Relaxed surfaces of Zr3Ge (P42/n)

Miller indices refer to the conventional cell with roughly a = 11.1 Å, c = 5.5 Å. A slab's termination, or an adsorbate's site, needn't be the most stable one. Unless it was free, the lattice is the bulk crystal's, which may come from another functional.

A (101) slab (24 Ge and 72 Zr atoms), relaxed in r2SCAN:
96
Lattice="11.1084 0 0 0 12.3844 0 0 0 29.2501" pbc="T T F"
Ge 2.383 0.897 7.553
Zr 7.411 9.587 7.783
Zr 8.122 6.303 7.945
Zr 1.905 3.562 8.117
Zr 4.898 2.135 8.359
Ge 10.694 5.344 8.356
Zr 10.266 8.282 8.374
Zr 4.272 11.383 8.361
Zr 1.362 10.899 8.639
Zr 10.842 1.103 8.767
Ge 6.11 4.586 8.774
Zr 5.282 7.334 8.842
Zr 8.698 3.474 9.092
Zr 7.444 0.297 9.2
Ge 3.234 9.099 9.525
Zr 1.773 6.596 9.593
Ge 7.906 8.074 9.916
Zr 9.25 10.601 10.154
Zr 2.513 1.42 10.343
Zr 3.762 4.508 10.399
Zr 5.945 9.917 10.471
Ge 5.049 0.256 10.602
Zr 0.395 3.694 10.617
Zr 9.92 6.424 10.926
Zr 6.368 2.648 11.019
Zr 0.7 8.907 11.042
Ge 0.526 11.866 10.993
Zr 6.786 5.899 11.204
Zr 9.499 1.275 11.522
Zr 3.069 10.951 11.702
Ge 8.801 3.981 11.776
Zr 4.008 7.562 11.784
Zr 7.144 12.045 12.466
Ge 2.324 3.267 12.588
Zr 8.035 8.662 12.64
Zr 1.613 5.994 12.743
Zr 4.33 1.345 13.134
Zr 10.338 10.758 13.202
Zr 4.799 4.576 13.283
Zr 1.235 0.805 13.395
Ge 10.609 7.851 13.361
Zr 10.727 3.5 13.722
Ge 6.054 7.011 13.769
Zr 5.17 9.738 13.772
Zr 8.642 5.847 13.932
Zr 7.429 2.74 13.971
Zr 1.875 9.072 14.259
Ge 3.241 11.563 14.549
Ge 7.867 10.504 14.701
Zr 9.234 0.61 14.991
Zr 2.466 3.835 15.318
Zr 3.679 6.943 15.279
Ge 5.054 2.672 15.481
Zr 0.382 6.182 15.528
Zr 5.938 12.329 15.478
Ge 0.499 1.831 15.889
Zr 9.873 8.878 15.855
Zr 6.309 5.107 15.967
Zr 0.77 11.309 16.048
Zr 6.778 8.338 16.116
Zr 9.495 3.689 16.507
Zr 3.073 1.021 16.61
Ge 8.785 6.415 16.662
Zr 3.964 10.022 16.784
Zr 7.101 2.12 17.466
Ge 2.307 5.701 17.474
Zr 8.04 11.115 17.548
Zr 1.61 8.408 17.728
Zr 4.322 3.783 18.046
Zr 10.409 0.775 18.208
Zr 4.74 7.034 18.231
Zr 1.189 3.259 18.324
Ge 10.582 10.201 18.257
Zr 10.714 5.988 18.633
Ge 6.059 9.426 18.648
Zr 5.163 12.149 18.779
Zr 7.347 5.174 18.851
Zr 8.595 8.262 18.907
Zr 1.859 11.466 19.096
Ge 3.203 1.608 19.334
Ge 7.874 0.583 19.725
Zr 9.335 3.086 19.657
Zr 3.664 9.386 20.05
Zr 2.411 6.209 20.158
Zr 5.827 2.348 20.409
Ge 4.998 5.096 20.476
Zr 0.266 8.579 20.483
Zr 9.747 11.168 20.611
Zr 0.842 1.4 20.876
Ge 0.415 4.338 20.894
Zr 6.21 7.547 20.891
Zr 6.837 10.684 20.889
Zr 9.204 6.12 21.133
Zr 2.986 3.379 21.305
Zr 3.697 0.096 21.467
Ge 8.725 8.785 21.697

A (301) slab (32 Ge and 96 Zr atoms), relaxed in r2SCAN with the first 50 atoms held:
128
Lattice="11.1084 0 0 0 19.829 0 0 0 27.195" pbc="T T F"
Zr 10.728 16.537 11.35
Zr 5.174 6.691 11.396
Zr 5.935 9.762 11.594
Zr 0.38 19.745 11.64
Ge 7.868 7.776 11.799
Zr 4.326 14.356 11.925
Zr 7.422 15.967 11.947
Ge 10.604 4.831 11.992
Zr 1.868 6.349 12.148
Zr 3.078 11.313 12.099
Zr 7.147 12.527 12.148
Zr 1.592 2.909 12.348
Zr 1.228 14.019 12.423
Ge 8.795 0.694 12.497
Zr 0.778 9.182 12.6
Zr 2.476 17.583 12.601
Zr 6.332 19.028 12.554
Ge 6.059 4.312 12.76
Ge 5.05 16.677 13.298
Zr 4.776 1.961 13.504
Zr 8.632 3.406 13.457
Zr 10.33 11.807 13.457
Ge 2.314 0.466 13.561
Zr 9.88 6.97 13.634
Zr 9.516 18.081 13.709
Zr 3.962 8.462 13.91
Zr 9.24 14.64 13.91
Zr 8.031 9.676 13.958
Zr 3.686 5.022 14.11
Zr 6.782 6.633 14.133
Ge 0.505 16.158 14.066
Ge 3.241 13.213 14.258
Zr 10.728 1.244 14.417
Zr 5.174 11.227 14.463
Zr 0.38 4.452 14.708
Zr 5.935 14.298 14.661
Ge 7.868 12.311 14.866
Zr 7.422 0.674 15.015
Zr 4.326 18.892 14.992
Ge 10.604 9.367 15.059
Zr 1.868 10.884 15.215
Zr 3.078 15.848 15.166
Zr 7.147 17.062 15.215
Zr 1.592 7.444 15.415
Zr 1.228 18.555 15.49
Zr 6.332 3.734 15.621
Ge 8.795 5.23 15.564
Zr 2.476 2.29 15.668
Zr 0.778 13.717 15.667
Ge 6.059 8.847 15.827
Zr 9.926 17.826 7.751
Ge 0.439 7.106 7.907
Zr 8.079 0.596 8.007
Zr 9.056 5.768 7.992
Zr 9.617 9.118 7.963
Zr 4.031 19.042 7.986
Ge 3.228 4.118 8.068
Zr 3.562 15.875 8.093
Zr 6.753 17.498 8.102
Zr 5.062 2.067 8.42
Zr 10.628 11.873 8.421
Ge 7.742 3.284 8.615
Zr 5.758 5.237 8.58
Zr 0.341 15.206 8.682
Ge 10.658 0.305 8.908
Zr 4.386 9.704 8.944
Zr 2.962 6.736 9.096
Zr 7.371 11.261 9.06
Zr 1.837 1.885 9.233
Zr 7.18 7.944 9.186
Ge 8.758 15.95 9.349
Zr 1.254 9.505 9.364
Zr 1.635 18.18 9.414
Zr 0.866 4.7 9.484
Zr 2.386 13.005 9.481
Zr 6.337 14.454 9.451
Ge 6.056 19.631 9.746
Ge 4.994 12.157 10.185
Zr 9.86 2.48 10.419
Zr 10.322 7.249 10.414
Zr 4.798 17.227 10.425
Zr 8.608 18.708 10.408
Ge 2.323 15.72 10.527
Zr 9.555 13.58 10.688
Zr 3.991 3.852 10.818
Zr 7.993 5.156 10.851
Zr 9.254 10.148 10.902
Zr 3.673 0.479 11.022
Ge 0.514 11.631 11.008
Zr 6.794 2.104 11.059
Ge 3.243 8.665 11.202
Ge 5.02 1.363 16.384
Zr 4.796 6.512 16.548
Ge 2.317 5.042 16.613
Zr 8.609 7.928 16.563
Zr 9.519 2.767 16.722
Zr 9.852 11.453 16.682
Zr 10.436 16.337 16.679
Zr 3.956 13.072 16.944
Ge 0.51 0.877 17.026
Zr 3.662 9.622 17.05
Zr 8.086 14.227 17.028
Zr 9.235 19.254 16.986
Zr 6.699 11.177 17.186
Zr 10.813 5.872 17.529
Ge 3.267 17.785 17.485
Zr 5.35 15.863 17.563
Zr 6.026 18.919 17.71
Zr 0.308 8.997 17.905
Ge 7.919 16.927 17.927
Zr 4.335 3.65 17.991
Zr 7.378 5.185 17.996
Zr 1.977 15.274 18.047
Zr 7.151 1.83 18.074
Zr 2.929 0.615 18.213
Ge 10.601 13.838 18.242
Zr 1.525 11.848 18.31
Zr 1.209 3.275 18.409
Ge 8.685 9.648 18.647
Zr 0.515 18.297 18.584
Zr 2.651 6.9 18.689
Zr 6.041 8.462 18.752
Ge 6.149 13.441 18.853
Zr 10.398 1.129 19.331
Ge 5.122 5.908 19.355
Zr 8.582 12.252 19.37
Zr 4.493 11.345 19.473
Ge 2.499 9.507 19.615

A (121) slab (24 Ge and 72 Zr atoms), relaxed in r2SCAN with the first 35 atoms held:
96
Lattice="12.3844 0 0 4.8411 14.828 0 0 0 25.7316" pbc="T T F"
Zr 7.373 12.618 10.85
Zr 10.289 10.653 10.873
Ge 15.439 12.744 11.179
Zr 4.663 2.121 11.434
Zr 3.876 5.197 11.442
Ge 9.281 3.173 11.471
Zr 12.526 12.66 11.497
Zr 14.935 8.058 11.649
Zr 7.132 4.954 11.847
Zr 9.541 0.352 11.998
Ge 12.786 9.839 12.024
Zr 5.806 7.816 12.054
Zr 5.019 10.891 12.061
Ge 6.627 0.268 12.316
Zr 2.309 0.394 12.645
Zr 11.778 2.359 12.622
Zr 10.959 7.857 12.701
Zr 8.164 9.985 12.862
Zr 13.235 5.473 12.983
Zr 9.622 13.099 13.224
Ge 8.216 7.198 13.292
Zr 14.625 11.348 13.485
Zr 16.816 13.808 13.475
Ge 5.204 3.81 13.591
Ge 6.899 12.455 13.584
Zr 7.671 2.457 13.699
Zr 9.862 4.917 13.689
Ge 3.886 9.067 13.883
Zr 2.481 3.166 13.951
Zr 11.252 10.792 14.191
Zr 3.939 6.28 14.312
Zr 4.952 1.044 14.529
Zr 13.529 8.408 14.473
Zr 12.71 13.906 14.552
Ge 0.634 1.169 14.858
Ge 12.819 9.53 7.676
Zr 1.564 1.94 7.767
Zr 10.022 9.12 7.929
Zr 7.465 13.791 7.969
Ge 11.851 14.749 7.979
Zr 4.645 1.589 8.225
Zr 12.536 4.761 8.151
Zr 11.806 11.968 8.313
Zr 3.239 4.464 8.394
Ge 10.308 6.459 8.383
Zr 2.557 7.597 8.468
Ge 9.029 11.638 8.543
Zr 8.622 4.436 8.994
Zr 14.258 13.972 9.049
Zr 4.755 12.036 9.058
Zr 5.795 6.699 9.343
Zr 10.932 2.245 9.444
Ge 5.817 3.898 9.506
Ge 4.456 9.215 9.762
Zr 7.197 9.876 9.826
Zr 14.351 10.592 9.822
Zr 12.175 8.012 9.864
Ge 2.786 0.631 9.989
Zr 7.475 1.657 10.041
Zr 10.017 13.972 10.012
Ge 13.877 5.805 10.252
Zr 4.946 14.773 10.38
Zr 8.841 7.535 10.541
Zr 1.491 3.047 10.628
Zr 11.129 5.097 10.783
Zr 7.048 5.372 15.134
Zr 6.307 8.452 15.118
Zr 10.138 1.108 15.197
Ge 11.693 6.417 15.176
Zr 4.988 11.275 15.313
Zr 9.487 8.177 15.618
Ge 15.25 13.1 15.664
Zr 11.962 3.59 15.759
Zr 8.238 11.114 15.832
Zr 7.425 14.154 15.778
Ge 9.008 3.526 15.92
Zr 1.833 5.52 16.166
Zr 4.768 3.574 16.417
Zr 13.345 11.202 16.434
Zr 10.476 13.248 16.457
Zr 3.263 8.912 16.596
Zr 7.199 1.467 16.694
Ge 10.66 10.436 16.987
Zr 2.03 2.234 17.083
Zr 12.289 8.248 17.21
Zr 17.037 14.633 17.162
Ge 4.466 0.877 17.288
Zr 9.967 5.66 17.257
Zr 4.869 6.422 17.251
Ge 7.549 7.055 17.367
Ge 6.271 12.344 17.586
Zr 14.032 14.279 17.744
Zr 6.057 9.628 17.768
Zr 10.241 2.386 18.036
Zr 7.334 4.28 18.073
Zr 15.925 11.65 18.083

A (221) slab (32 Ge and 96 Zr atoms), relaxed in r2SCAN with the first 50 atoms held:
128
Lattice="15.5982 0 0 7.6873 13.5724 0 0 0 27.8947" pbc="T T F"
Zr 1.097 1.661 11.807
Ge 14.205 6.04 11.804
Zr 9.534 9.877 11.875
Zr 19.989 12.599 11.911
Zr 12.519 8.318 11.991
Zr 15.55 10.577 11.992
Ge 9.964 12.66 12.041
Zr 7.416 7.155 12.11
Zr 3.687 3.663 12.175
Zr 9.455 4.563 12.368
Zr 6.121 9.827 12.426
Zr 19.601 7.105 12.661
Ge 5.772 1.884 12.82
Ge 14.29 0.718 12.867
Zr 16.913 5.638 12.854
Zr 14.507 3.584 13.07
Ge 10.049 7.338 13.104
Ge 17.13 8.504 13.057
Zr 11.819 2.117 13.263
Zr 17.388 12.967 13.497
Zr 6.367 4.659 13.555
Zr 12.135 5.559 13.749
Zr 8.406 2.067 13.814
Zr 3.303 0.904 13.933
Ge 13.545 10.134 13.883
Zr 7.959 12.217 13.932
Zr 19.118 10.195 14.012
Zr 13.975 12.917 14.048
Ge 17.215 3.182 14.119
Zr 14.725 7.561 14.116
Zr 11.094 11.338 14.401
Zr 8.572 9.217 14.713
Ge 10.361 3.8 14.995
Zr 20.539 12.993 14.999
Zr 5.69 7.637 15.067
Zr 16.146 10.359 15.102
Zr 8.675 6.078 15.182
Zr 11.707 8.337 15.183
Ge 6.121 10.42 15.232
Zr 3.572 4.915 15.301
Zr 15.441 1.422 15.366
Zr 5.611 2.322 15.56
Zr 17.876 7.587 15.618
Zr 15.758 4.864 15.852
Zr 13.069 3.397 16.045
Ge 9.616 13.216 16.011
Ge 18.134 12.05 16.058
Ge 13.286 6.264 16.248
Zr 10.663 1.344 16.261
Ge 6.206 5.098 16.295
Ge 13.551 0.986 7.471
Zr 8.051 3.178 7.725
Zr 10.878 5.391 7.689
Ge 9.352 7.681 7.773
Zr 13.643 3.777 7.938
Zr 22.437 12.176 7.909
Zr 11.124 2.304 8.027
Zr 8.679 0.164 8.425
Zr 16.129 1.25 8.706
Zr 4.951 3.826 8.746
Ge 17.977 8.317 8.718
Ge 6.182 1.358 8.767
Zr 16.32 10.557 8.861
Zr 13.446 12.171 8.871
Zr 19.416 12.886 8.907
Zr 7.54 5.872 8.968
Zr 11.171 9.42 9.144
Zr 13.282 6.774 9.176
Zr 9.948 12.057 9.347
Zr 7.939 9.324 9.522
Ge 2.474 3.026 9.646
Ge 9.619 4.098 9.706
Zr 5.152 7.965 9.658
Ge 13.91 9.552 9.814
Ge 21.026 10.74 9.798
Zr 18.369 5.882 9.931
Zr 15.512 4.215 10.19
Zr 13.555 1.627 10.322
Zr 10.244 6.918 10.377
Zr 4.112 0.931 10.608
Zr 12.229 4.322 10.636
Zr 15.973 7.801 10.637
Ge 17.381 12.352 10.695
Zr 7.119 3.168 10.764
Zr 7.399 12.467 10.793
Zr 10.106 1.543 10.883
Ge 5.445 5.46 10.902
Zr 18.608 9.822 10.948
Zr 14.935 13.56 11.212
Zr 12.424 11.485 11.507
Zr 15.642 13.369 16.537
Zr 2.516 2.43 16.744
Zr 13.507 10.714 16.67
Zr 8.273 3.293 16.949
Ge 9.68 7.88 17.006
Zr 12.228 13.389 16.959
Zr 7.169 12.217 17.114
Zr 19.735 9.972 17.164
Zr 10.082 10.633 17.221
Ge 13.378 0.939 17.28
Zr 10.872 5.31 17.308
Zr 15.267 7.918 17.396
Zr 7.203 9.06 17.771
Zr 4.651 6.901 17.879
Zr 17.616 5.393 18.135
Ge 6.467 1.535 18.243
Zr 16.652 10.722 18.183
Zr 15.39 2.7 18.295
Zr 4.822 3.809 18.282
Zr 7.97 6.058 18.361
Zr 12.252 8.003 18.427
Ge 17.879 8.214 18.402
Zr 19.315 12.778 18.485
Zr 13.755 5.2 18.714
Zr 1.654 0.192 18.777
Zr 11.946 2.705 18.921
Zr 9.13 1.136 19.058
Ge 21.336 10.997 19.239
Zr 14.311 12.512 19.228
Ge 14.218 9.762 19.269
Ge 9.425 3.904 19.448
Zr 11.791 11.356 19.443
Ge 2.39 2.915 19.508
Zr 9.626 8.47 19.644
Zr 14.299 0.112 19.8
Zr 8.451 11.188 19.778
Zr 4.292 0.994 19.874
Zr 11.185 5.702 20.276

A (101) slab (24 Ge and 72 Zr atoms), relaxed in r2SCAN:
96
Lattice="11.1084 0 0 0 12.3844 0 0 0 29.6515" pbc="T T F"
Ge 7.881 8.063 7.571
Zr 9.054 10.506 8.11
Ge 4.937 0.166 8.271
Zr 2.464 1.435 8.267
Zr 3.462 4.496 8.338
Zr 5.87 9.838 8.336
Zr 0.444 3.766 8.488
Ge 0.491 11.796 8.57
Zr 6.175 2.602 8.735
Zr 9.809 6.495 8.804
Zr 0.813 8.817 8.892
Zr 6.71 5.975 9
Ge 8.714 3.972 9.255
Zr 9.601 1.233 9.561
Zr 2.998 10.957 9.577
Zr 3.883 7.706 9.809
Zr 7.115 11.975 10.12
Ge 2.277 3.244 10.435
Zr 7.987 8.659 10.367
Zr 1.575 5.95 10.526
Zr 4.315 1.319 10.871
Zr 4.779 4.569 10.93
Zr 10.334 10.723 10.865
Zr 1.204 0.776 11.137
Ge 10.59 7.821 11.127
Zr 10.641 3.495 11.372
Zr 7.365 2.677 11.519
Zr 5.164 9.751 11.494
Zr 8.597 5.851 11.637
Ge 6.028 6.994 11.554
Zr 1.839 9.057 11.901
Ge 3.229 11.558 12.349
Ge 7.861 10.51 12.429
Zr 9.246 0.609 12.726
Zr 2.466 3.819 13.105
Zr 3.671 6.96 13.074
Ge 5.051 2.684 13.19
Zr 5.911 12.307 13.232
Zr 0.375 6.164 13.321
Ge 0.5 1.863 13.614
Zr 9.874 8.902 13.583
Zr 6.334 5.075 13.707
Zr 0.801 11.307 13.835
Zr 6.762 8.344 13.882
Zr 9.52 3.693 14.23
Zr 3.08 1.027 14.416
Ge 8.788 6.41 14.385
Zr 3.952 10.052 14.627
Zr 7.156 2.051 15.025
Zr 8.028 11.075 15.235
Ge 2.32 5.693 15.266
Zr 1.588 8.409 15.422
Zr 10.308 0.796 15.817
Zr 4.347 3.759 15.77
Zr 4.774 7.028 15.944
Ge 10.609 10.24 16.038
Zr 1.235 3.201 16.068
Zr 10.733 5.939 16.33
Zr 5.197 12.18 16.419
Zr 8.643 8.284 16.546
Ge 6.058 9.418 16.461
Zr 7.437 5.143 16.577
Zr 1.863 11.494 16.926
Ge 3.247 1.593 17.223
Ge 7.879 0.545 17.303
Zr 9.269 3.046 17.75
Zr 2.511 6.252 18.014
Ge 5.08 5.108 18.097
Zr 3.744 9.426 18.132
Zr 5.944 2.351 18.158
Zr 0.468 8.607 18.279
Ge 0.518 4.282 18.524
Zr 9.905 11.327 18.514
Zr 6.329 7.534 18.721
Zr 0.774 1.379 18.787
Zr 6.793 10.784 18.78
Zr 9.533 6.153 19.125
Ge 8.831 8.859 19.217
Zr 3.121 3.444 19.284
Zr 3.993 0.128 19.531
Zr 7.225 4.397 19.842
Zr 8.11 1.146 20.074
Zr 1.508 10.87 20.091
Ge 2.395 8.131 20.396
Zr 4.399 6.128 20.652
Zr 10.295 3.286 20.76
Zr 1.3 5.608 20.847
Zr 4.933 9.501 20.917
Ge 10.617 0.306 21.081
Zr 10.665 8.337 21.164
Zr 5.239 2.265 21.316
Zr 7.646 7.606 21.314
Zr 8.644 10.668 21.384
Ge 6.171 11.937 21.381
Zr 2.054 1.597 21.542
Ge 3.228 4.04 22.081
